Relaxed surfaces of FeTh3I3 (P21/m)

Miller indices refer to the conventional cell with roughly a = 9.5 Å, b = 4.0 Å, c = 12.7 Å, beta = 91.9°. A slab's termination, or an adsorbate's site, needn't be the most stable one. Unless it was free, the lattice is the bulk crystal's, which may come from another functional.

A (001) slab (2 Fe, 6 I and 6 Th atoms), relaxed in r2SCAN+rVV10:
14
Lattice="3.9516 0 0 0 9.3583 0 0 0 25.217" pbc="T T F"
I 0.988 5.847 7.773
I 0.988 1.518 7.85
Th 2.964 8.367 8.346
I 2.964 3.627 10.941
Th 0.988 6.541 11.047
Fe 2.964 8.229 11.003
Th 0.988 0.718 11.227
Th 2.964 8.64 13.99
Fe 0.988 1.129 14.214
Th 2.964 2.818 14.17
I 0.988 5.731 14.276
Th 0.988 0.991 16.871
I 2.964 3.511 17.444
I 2.964 7.841 17.367

A (001) slab with I2 beyond the crystal's formula (4 Fe, 14 I and 12 Th atoms), relaxed in r2SCAN+rVV10:
30
Lattice="7.9032 0 0 0 9.3583 0 0 0 31.1442" pbc="T T F"
I 5.099 8.422 8.41
I 1.139 5.945 10.647
I 1.106 1.505 10.733
I 5.097 5.712 10.994
I 5.05 1.704 11.099
Th 3.2 8.403 11.14
Th 6.953 8.418 11.141
I 2.977 3.638 13.935
Th 1.231 6.597 13.926
Fe 3.05 8.259 13.92
Fe 7.022 8.276 13.943
I 6.96 3.636 14.029
Th 5.193 6.58 14.024
Th 0.918 0.723 14.133
Th 4.892 0.73 14.193
Th 3.011 8.628 16.951
Th 6.985 8.636 17.011
Th 2.71 2.778 17.12
I 0.943 5.722 17.115
Fe 0.881 1.082 17.201
Fe 4.853 1.1 17.224
Th 6.672 2.762 17.218
I 4.926 5.72 17.209
Th 0.951 0.941 20.003
Th 4.703 0.956 20.004
I 2.853 7.654 20.045
I 2.806 3.646 20.15
I 6.797 7.853 20.412
I 6.764 3.413 20.497
I 2.804 0.937 22.734

A (001) slab with I4 beyond the crystal's formula (4 Fe, 16 I and 12 Th atoms), relaxed in r2SCAN+rVV10:
32
Lattice="3.9516 0 0 0 18.7166 0 0 0 31.1442" pbc="T T F"
I 0.887 8.433 8.351
I 1.089 17.792 8.351
I 0.844 5.75 10.927
Th 2.861 8.41 10.934
I 1.132 15.109 10.927
Th 3.066 17.769 10.934
I 1.044 1.662 11.047
I 0.932 11.02 11.047
Fe 2.878 8.272 13.911
Fe 3.049 17.63 13.911
I 2.786 3.663 14.015
Th 0.717 6.606 13.961
I 3.141 13.021 14.015
Th 1.259 15.964 13.961
Th 0.914 0.71 14.145
Th 1.062 10.069 14.145
Th 2.89 8.648 16.999
Th 3.038 18.006 16.999
I 0.81 5.695 17.129
I 1.166 15.054 17.129
Fe 0.902 1.087 17.233
Th 2.693 2.753 17.183
Fe 1.074 10.445 17.233
Th 3.235 12.111 17.183
I 3.02 7.696 20.097
I 2.908 17.054 20.097
Th 0.885 0.948 20.21
I 2.82 3.608 20.217
Th 1.091 10.306 20.21
I 3.108 12.966 20.217
I 2.862 0.925 22.793
I 3.065 10.283 22.793

A (001) slab (2 Fe, 6 I and 6 Th atoms), relaxed in RPBE:
14
Lattice="4.049 0 0 0 9.7427 0 0 0 25.5669" pbc="T T F"
I 1.012 6.255 7.842
I 1.012 1.451 7.866
Th 3.037 8.736 8.52
I 3.037 3.763 11.138
Th 1.012 6.891 11.216
Fe 3.037 8.603 11.189
Th 1.012 0.729 11.418
Th 3.037 9.014 14.149
Fe 1.012 1.14 14.378
Th 3.037 2.852 14.351
I 1.012 5.98 14.429
Th 1.012 1.006 17.047
I 3.037 3.488 17.725
I 3.037 8.292 17.701

A (001) slab with N added as an adsorbate (4 Fe, 12 I, 1 N and 12 Th atoms), relaxed in RPBE with the first 16 atoms held:
29
Lattice="8.098 0 0 0 9.7427 0 0 0 25.5669" pbc="T T F"
I 1.012 1.451 6.616
I 5.061 1.451 6.616
I 1.012 6.255 6.592
I 5.061 6.255 6.592
Th 3.037 8.736 7.27
Th 7.086 8.736 7.27
I 3.037 3.763 9.888
I 7.086 3.763 9.888
Fe 3.037 8.603 9.939
Fe 7.086 8.603 9.939
Th 1.012 6.891 9.966
Th 5.061 6.891 9.966
Th 1.012 0.729 10.168
Th 5.061 0.729 10.168
Th 3.037 9.014 12.899
Th 7.086 9.014 12.899
Fe 4.989 0.955 12.995
Th 2.993 2.898 13.092
Fe 0.944 1.143 13.161
Th 6.91 2.948 13.173
I 0.969 5.841 13.179
I 5.031 6.076 13.161
N 4.902 2.642 14.274
Th 4.971 1.119 15.834
Th 0.952 1.044 15.863
I 2.97 8.262 16.332
I 7.036 8.315 16.418
I 7.153 3.447 16.815
I 2.947 2.755 17.767

A (001) slab with N added as an adsorbate (4 Fe, 12 I, 1 N and 12 Th atoms), relaxed in RPBE with the first 16 atoms held:
29
Lattice="8.098 0 0 0 9.7427 0 0 0 25.5669" pbc="T T F"
I 1.012 1.451 6.616
I 5.061 1.451 6.616
I 1.012 6.255 6.592
I 5.061 6.255 6.592
Th 3.037 8.736 7.27
Th 7.086 8.736 7.27
I 3.037 3.763 9.888
I 7.086 3.763 9.888
Fe 3.037 8.603 9.939
Fe 7.086 8.603 9.939
Th 1.012 6.891 9.966
Th 5.061 6.891 9.966
Th 1.012 0.729 10.168
Th 5.061 0.729 10.168
Th 3.037 9.014 12.899
Th 7.086 9.014 12.899
Th 7.086 2.846 13.043
Fe 1.057 1.146 13.052
Fe 5.016 1.146 13.052
Th 3.037 2.784 13.191
I 1.01 5.973 13.167
I 5.064 5.973 13.167
N 7.086 9.348 15.323
Th 0.796 0.619 15.896
Th 5.277 0.619 15.896
I 7.086 3.395 16.209
I 3.037 8.039 16.461
I 3.037 3.061 16.594
I 7.086 0.4 18.714

A (001) slab (4 Fe, 12 I and 12 Th atoms), relaxed in RPBE with the first 16 atoms held:
28
Lattice="8.098 0 0 0 9.7427 0 0 0 25.5669" pbc="T T F"
I 1.012 1.451 6.616
I 5.061 1.451 6.616
I 1.012 6.255 6.592
I 5.061 6.255 6.592
Th 3.037 8.736 7.27
Th 7.086 8.736 7.27
I 3.037 3.763 9.888
I 7.086 3.763 9.888
Fe 3.037 8.603 9.939
Fe 7.086 8.603 9.939
Th 1.012 6.891 9.966
Th 5.061 6.891 9.966
Th 1.012 0.729 10.168
Th 5.061 0.729 10.168
Th 3.037 9.014 12.899
Th 7.086 9.014 12.899
Fe 1.008 1.142 13.127
Fe 5.058 1.14 13.127
Th 3.03 2.859 13.102
Th 7.08 2.857 13.095
I 1.011 5.984 13.178
I 5.059 5.984 13.179
Th 1.006 1.012 15.792
Th 5.057 1.007 15.792
I 3.032 3.492 16.462
I 7.079 3.489 16.476
I 3.03 8.299 16.452
I 7.082 8.295 16.452

A (001) slab with O added as an adsorbate (4 Fe, 12 I, 1 O and 12 Th atoms), relaxed in RPBE with the first 16 atoms held:
29
Lattice="8.098 0 0 0 9.7427 0 0 0 25.5669" pbc="T T F"
I 1.012 1.451 6.616
I 5.061 1.451 6.616
I 1.012 6.255 6.592
I 5.061 6.255 6.592
Th 3.037 8.736 7.27
Th 7.086 8.736 7.27
I 3.037 3.763 9.888
I 7.086 3.763 9.888
Fe 3.037 8.603 9.939
Fe 7.086 8.603 9.939
Th 1.012 6.891 9.966
Th 5.061 6.891 9.966
Th 1.012 0.729 10.168
Th 5.061 0.729 10.168
Th 3.037 9.014 12.899
Th 7.086 9.014 12.899
Th 7.086 2.775 13.149
Th 3.037 2.889 13.073
I 0.966 5.949 13.083
I 5.108 5.949 13.083
Fe 1.003 1.13 13.163
Fe 5.07 1.13 13.163
Th 1.196 0.973 16.002
Th 4.878 0.973 16.002
I 3.037 7.858 15.967
I 3.037 3.958 16.061
I 7.086 3.305 16.685
I 7.086 8.418 16.718
O 3.037 1.028 17.064

A (001) slab with O added as an adsorbate (4 Fe, 12 I, 1 O and 12 Th atoms), relaxed in RPBE with the first 16 atoms held:
29
Lattice="8.098 0 0 0 9.7427 0 0 0 25.5669" pbc="T T F"
I 1.012 1.451 6.616
I 5.061 1.451 6.616
I 1.012 6.255 6.592
I 5.061 6.255 6.592
Th 3.037 8.736 7.27
Th 7.086 8.736 7.27
I 3.037 3.763 9.888
I 7.086 3.763 9.888
Fe 3.037 8.603 9.939
Fe 7.086 8.603 9.939
Th 1.012 6.891 9.966
Th 5.061 6.891 9.966
Th 1.012 0.729 10.168
Th 5.061 0.729 10.168
Th 3.037 9.014 12.899
Th 7.086 9.014 12.899
Fe 0.979 1.124 13.105
Fe 5.088 1.123 13.107
Th 7.081 2.88 13.076
Th 3.034 2.795 13.15
I 0.997 5.976 13.176
I 5.065 5.965 13.176
O 3.034 2.395 15.467
Th 1.173 1.216 15.883
Th 4.895 1.217 15.885
I 3.036 8.26 16.157
I 7.083 3.582 16.517
I 7.083 8.639 16.638
I 3.04 1.548 18.687

A (001) slab with CO added as an adsorbate (1 C, 4 Fe, 12 I, 1 O and 12 Th atoms), relaxed in RPBE with the first 16 atoms held:
30
Lattice="8.098 0 0 0 9.7427 0 0 0 25.5669" pbc="T T F"
I 1.012 1.451 6.616
I 5.061 1.451 6.616
I 1.012 6.255 6.592
I 5.061 6.255 6.592
Th 3.037 8.736 7.27
Th 7.086 8.736 7.27
I 3.037 3.763 9.888
I 7.086 3.763 9.888
Fe 3.037 8.603 9.939
Fe 7.086 8.603 9.939
Th 1.012 6.891 9.966
Th 5.061 6.891 9.966
Th 1.012 0.729 10.168
Th 5.061 0.729 10.168
Th 3.037 9.014 12.899
Th 7.086 9.014 12.899
Fe 0.959 1.128 13.123
Fe 5.019 1.13 13.119
Th 6.981 2.808 13.125
Th 2.932 2.859 13.065
I 0.954 5.967 13.125
I 5.037 5.972 13.132
Th 4.851 0.983 15.946
Th 1.088 0.963 15.958
I 2.939 3.723 16.18
I 2.959 8.024 16.153
I 7 3.392 16.534
I 7.006 8.322 16.487
C 2.832 1.114 17.615
O 3.857 1.075 18.289

A (001) slab with H added as an adsorbate (4 Fe, 1 H, 12 I and 12 Th atoms), relaxed in RPBE with the first 16 atoms held:
29
Lattice="8.098 0 0 0 9.7427 0 0 0 25.5669" pbc="T T F"
I 1.012 1.451 6.616
I 5.061 1.451 6.616
I 1.012 6.255 6.592
I 5.061 6.255 6.592
Th 3.037 8.736 7.27
Th 7.086 8.736 7.27
I 3.037 3.763 9.888
I 7.086 3.763 9.888
Fe 3.037 8.603 9.939
Fe 7.086 8.603 9.939
Th 1.012 6.891 9.966
Th 5.061 6.891 9.966
Th 1.012 0.729 10.168
Th 5.061 0.729 10.168
Th 3.037 9.014 12.899
Th 7.086 9.014 12.899
Fe 0.995 1.126 13.127
Fe 5.077 1.126 13.128
Th 3.036 2.845 13.082
Th 7.085 2.825 13.13
I 0.993 5.954 13.128
I 5.08 5.954 13.128
Th 1.187 0.995 15.885
Th 4.884 0.995 15.885
I 3.035 8.045 16.121
I 3.036 3.718 16.215
I 7.084 8.397 16.533
I 7.084 3.35 16.57
H 3.035 0.999 17.111

A (001) slab with H added as an adsorbate (4 Fe, 1 H, 12 I and 12 Th atoms), relaxed in RPBE with the first 16 atoms held:
29
Lattice="8.098 0 0 0 9.7427 0 0 0 25.5669" pbc="T T F"
I 1.012 1.451 6.616
I 5.061 1.451 6.616
I 1.012 6.255 6.592
I 5.061 6.255 6.592
Th 3.037 8.736 7.27
Th 7.086 8.736 7.27
I 3.037 3.763 9.888
I 7.086 3.763 9.888
Fe 3.037 8.603 9.939
Fe 7.086 8.603 9.939
Th 1.012 6.891 9.966
Th 5.061 6.891 9.966
Th 1.012 0.729 10.168
Th 5.061 0.729 10.168
Th 3.037 9.014 12.899
Th 7.086 9.014 12.899
Fe 5.061 1.139 13.112
Th 3.04 2.889 13.093
Th 7.078 2.892 13.092
Fe 1.011 1.17 13.186
I 1.011 5.971 13.185
I 5.061 6.015 13.199
H 1.011 9.489 14.094
Th 5.057 1.074 15.79
Th 1.014 1.149 15.896
I 3.053 3.597 16.473
I 7.065 3.592 16.474
I 3.026 8.417 16.526
I 7.095 8.418 16.519

A (001) slab with OH added as an adsorbate (4 Fe, 1 H, 12 I, 1 O and 12 Th atoms), relaxed in RPBE with the first 16 atoms held:
30
Lattice="8.098 0 0 0 9.7427 0 0 0 25.5669" pbc="T T F"
I 1.012 1.451 6.616
I 5.061 1.451 6.616
I 1.012 6.255 6.592
I 5.061 6.255 6.592
Th 3.037 8.736 7.27
Th 7.086 8.736 7.27
I 3.037 3.763 9.888
I 7.086 3.763 9.888
Fe 3.037 8.603 9.939
Fe 7.086 8.603 9.939
Th 1.012 6.891 9.966
Th 5.061 6.891 9.966
Th 1.012 0.729 10.168
Th 5.061 0.729 10.168
Th 3.037 9.014 12.899
Th 7.086 9.014 12.899
Fe 1.015 1.134 13.084
Fe 5.063 1.143 13.118
Th 3.008 2.846 13.092
Th 7.123 2.846 13.092
I 5.061 5.974 13.134
I 1.013 5.981 13.152
Th 5.063 1.005 15.756
Th 1.015 0.987 16.063
I 3.087 8.208 16.31
I 7.038 8.21 16.314
I 3.087 3.556 16.361
I 7.043 3.555 16.36
O 1.023 1.055 18.184
H 1.031 1.187 19.144

A (001) slab with OH added as an adsorbate (4 Fe, 1 H, 12 I, 1 O and 12 Th atoms), relaxed in RPBE with the first 16 atoms held:
30
Lattice="8.098 0 0 0 9.7427 0 0 0 25.5669" pbc="T T F"
I 1.012 1.451 6.616
I 5.061 1.451 6.616
I 1.012 6.255 6.592
I 5.061 6.255 6.592
Th 3.037 8.736 7.27
Th 7.086 8.736 7.27
I 3.037 3.763 9.888
I 7.086 3.763 9.888
Fe 3.037 8.603 9.939
Fe 7.086 8.603 9.939
Th 1.012 6.891 9.966
Th 5.061 6.891 9.966
Th 1.012 0.729 10.168
Th 5.061 0.729 10.168
Th 3.037 9.014 12.899
Th 7.086 9.014 12.899
Fe 0.988 1.124 13.136
Fe 5.072 1.125 13.135
Th 3.021 2.843 13.075
Th 7.071 2.818 13.13
I 0.978 5.954 13.113
I 5.085 5.952 13.114
Th 1.179 1.006 15.918
Th 4.871 1.009 15.918
I 3.027 7.954 16.045
I 3.022 3.798 16.135
I 7.073 3.372 16.563
I 7.074 8.425 16.602
O 3.025 1.032 17.544
H 3.025 0.268 18.147

A (001) slab with OH added as an adsorbate (4 Fe, 1 H, 12 I, 1 O and 12 Th atoms), relaxed in RPBE with the first 16 atoms held:
30
Lattice="8.098 0 0 0 9.7427 0 0 0 25.5669" pbc="T T F"
I 1.012 1.451 6.616
I 5.061 1.451 6.616
I 1.012 6.255 6.592
I 5.061 6.255 6.592
Th 3.037 8.736 7.27
Th 7.086 8.736 7.27
I 3.037 3.763 9.888
I 7.086 3.763 9.888
Fe 3.037 8.603 9.939
Fe 7.086 8.603 9.939
Th 1.012 6.891 9.966
Th 5.061 6.891 9.966
Th 1.012 0.729 10.168
Th 5.061 0.729 10.168
Th 3.037 9.014 12.899
Th 7.086 9.014 12.899
Fe 1.001 1.127 13.093
Fe 5.067 1.127 13.093
Th 7.082 2.819 13.099
Th 3.033 2.87 13.087
I 1.002 5.971 13.163
I 5.07 5.971 13.163
O 3.032 2.859 15.495
Th 1.178 1.085 15.839
Th 4.889 1.085 15.838
H 3.032 3.599 16.128
I 3.034 8.157 16.169
I 7.082 3.549 16.459
I 7.082 8.515 16.51
I 3.035 1.662 18.578
